Relaxed point defects in Ca5Sb2Te2 (C2/m)

Each is one defect in a periodic cell, named by the atoms that it adds and removes. Nearby atoms may have rearranged, and its site needn't be the most stable one. Unless it was free, the lattice is the bulk crystal's, which may come from another functional.

One Te vacancy (Ca40Sb16Te15, net moment 2 μB), relaxed in r2SCAN+rVV10:
71
Lattice="-14.2921 0 -0.185 -14.4726 0 -14.702 7.4167 -12.5733 21.8681" pbc="T T T"
Ca -24.768 0 -13.65
Sb -17.152 0 -13.34
Ca -19.801 0 -11.803
Te -13.088 0 -11.775
Ca -16.02 0 -10.498
Ca -18.467 -3.148 -8.988
Sb -25.797 -3.124 -8.929
Sb -18.88 0 -8.879
Ca -11.666 0 -8.77
Ca -14.387 -2.836 -7.441
Ca -7.018 0 -6.913
Sb -17.222 -3.146 -6.159
Sb -9.944 0 -6.164
Ca -17.388 0 -6.031
Ca -10.294 -3.15 -5.879
Te -13.052 -3.152 -4.5
Ca -12.762 0 -4.476
Ca -19.786 -3.166 -4.28
Te -5.774 0 -4.172
Ca -23.138 -6.279 -3.424
Ca -16.011 -3.095 -3.377
Ca -8.826 0 -3.261
Te -15.628 -6.201 -3.141
Te -8.464 -3.133 -3.088
Te -15.643 0 -3.144
Ca -18.373 -6.27 -1.701
Ca -11.209 -3.139 -1.701
Sb -11.559 0 -1.68
Sb -11.509 -6.271 -1.475
Sb -18.597 -3.151 -1.5
Ca -4.073 0 -1.417
Ca -14.271 0 -0.239
Ca -14.295 -6.258 -0.146
Ca -7.143 -2.711 -0.095
Sb -17.103 -6.278 1.136
Sb -9.97 -3.115 1.19
Ca -10.236 -6.297 1.354
Ca -3.089 -3.142 1.525
Te -20.108 -9.422 2.666
Te -12.955 -6.272 2.813
Te -5.885 -3.078 2.948
Ca -12.584 -3.129 3.009
Ca -12.549 -9.407 3.071
Ca -5.456 -6.281 3.08
Ca -15.902 -6.294 3.927
Ca -8.774 -9.479 3.974
Ca -8.806 -3.372 3.952
Te -15.52 -9.44 4.078
Te -8.391 -6.372 4.21
Te -1.243 -3.145 4.307
Ca -18.265 -9.435 5.465
Ca -11.136 -6.304 5.65
Sb -11.361 -9.422 5.851
Sb -4.273 -6.302 5.876
Ca -14.199 -9.862 7.071
Ca -7.059 -6.315 7.205
Sb -2.734 -9.458 8.541
Sb -9.867 -6.295 8.487
Ca -10.144 -9.432 8.691
Ca -3 -6.277 8.705
Te -12.941 -9.496 10.114
Te -5.719 -6.301 10.165
Ca -5.348 -9.444 10.36
Ca 1.78 -6.292 10.431
Ca -1.57 -9.202 11.303
Te -8.299 -9.428 11.473
Ca -11.051 -9.426 12.88
Sb -4.088 -9.449 13.124
Ca -6.97 -9.738 14.427
Sb 4.487 -9.428 15.894
Ca -2.877 -9.423 15.989
